Relaxed surfaces of PdCo15Ni2 (P-31m)

Miller indices refer to the conventional cell with roughly a = 4.3 Å, c = 12.2 Å. A slab's termination, or an adsorbate's site, needn't be the most stable one. Unless it was free, the lattice is the bulk crystal's, which may come from another functional.

A (0001) slab (15 Co, 2 Ni and 1 Pd atoms, net moment 29.4 μB), relaxed in r2SCAN with the first 6 atoms held:
18
Lattice="4.326 0 0 -2.163 3.7464 0 0 0 24.4145" pbc="T T F"
Co 0 0 11.157
Ni 2.163 1.249 11.157
Ni 0 2.498 11.157
Co 1.45 0 13.174
Co -0.725 1.256 13.174
Co 1.438 2.491 13.174
Co 1.431 0 7.195
Co -0.715 1.239 7.195
Co 1.448 2.507 7.195
Co 2.872 0 9.121
Co 0.727 1.259 9.121
Co -1.436 2.487 9.121
Co 2.895 0 15.209
Co 0.715 1.239 15.209
Co -1.448 2.507 15.209
Co 2.163 1.249 17.128
Co 0 2.498 17.128
Pd 0 0 17.419

A (2-1-11) slab (75 Co, 10 Ni and 5 Pd atoms, net moment 148.8 μB), relaxed in r2SCAN with the first 36 atoms held:
90
Lattice="7.4929 0 0 3.7464 12.425 0 0 0 24.6018" pbc="T T F"
Ni 2.498 5.271 10.335
Ni 4.995 5.271 10.335
Co 7.493 5.271 10.335
Co 1.256 3.158 10.698
Co 3.746 3.16 10.686
Co 6.237 3.158 10.698
Co 2.483 1.066 11.048
Co 5.009 1.066 11.048
Co 7.493 1.062 11.072
Co 4.995 11.295 11.4
Pd 7.493 11.295 11.4
Co 9.991 11.295 11.4
Co 3.746 9.104 11.728
Co 6.23 9.1 11.752
Co 8.756 9.1 11.752
Co 2.491 7.007 12.102
Co 5.002 7.007 12.102
Co 7.493 7.005 12.114
Co 3.746 4.895 12.465
Ni 6.244 4.895 12.465
Ni 8.742 4.895 12.465
Co 2.491 2.782 12.828
Co 5.002 2.782 12.828
Co 7.493 2.784 12.816
Co 1.263 0.689 13.178
Co 3.746 0.685 13.202
Co 6.23 0.689 13.178
Pd 3.746 10.919 13.53
Co 6.244 10.919 13.53
Co 8.742 10.919 13.53
Co 5.009 8.723 13.882
Co 7.493 8.727 13.858
Co 9.976 8.723 13.882
Co 3.746 6.629 14.244
Co 6.237 6.631 14.232
Co 8.749 6.631 14.232
Pd 7.493 12.092 6.978
Co 4.969 11.886 7.132
Co 10.017 11.886 7.132
Co 3.746 9.8 7.581
Co 6.259 9.861 7.574
Co 8.727 9.861 7.574
Co 2.472 7.725 7.947
Co 5.021 7.725 7.947
Co 7.493 7.724 7.952
Ni 6.253 5.61 8.278
Ni 8.733 5.61 8.278
Co 3.746 5.65 8.314
Co 7.493 3.517 8.641
Co 2.502 3.524 8.652
Co 4.991 3.524 8.652
Co 1.276 1.43 8.863
Co 3.746 1.416 8.938
Co 6.217 1.43 8.863
Co 6.266 11.699 9.178
Co 8.72 11.699 9.178
Pd 3.746 11.702 9.263
Co 5.017 9.486 9.63
Co 7.493 9.468 9.607
Co 9.969 9.486 9.63
Co 3.746 7.397 9.971
Co 6.235 7.377 9.976
Co 8.751 7.377 9.976
Ni 2.492 4.521 14.573
Ni 5.001 4.521 14.573
Co 7.493 4.539 14.581
Co 1.252 2.417 14.925
Co 3.746 2.398 14.935
Co 6.241 2.417 14.925
Co 2.49 0.281 15.286
Co 5.003 0.281 15.286
Co 7.493 0.315 15.301
Co 4.964 10.514 15.745
Co 10.022 10.514 15.745
Co 6.236 8.338 15.92
Co 8.75 8.338 15.92
Co 3.746 8.378 15.926
Pd 7.493 10.516 15.909
Co 2.5 6.268 16.267
Co 4.993 6.268 16.267
Co 7.493 6.272 16.295
Co 3.746 4.174 16.591
Ni 6.258 4.196 16.63
Ni 8.728 4.196 16.63
Co 2.466 2.108 16.954
Co 5.027 2.108 16.954
Co 7.493 2.088 16.965
Co 1.257 0.002 17.291
Co 6.236 0.002 17.291
Co 3.746 0.188 17.336
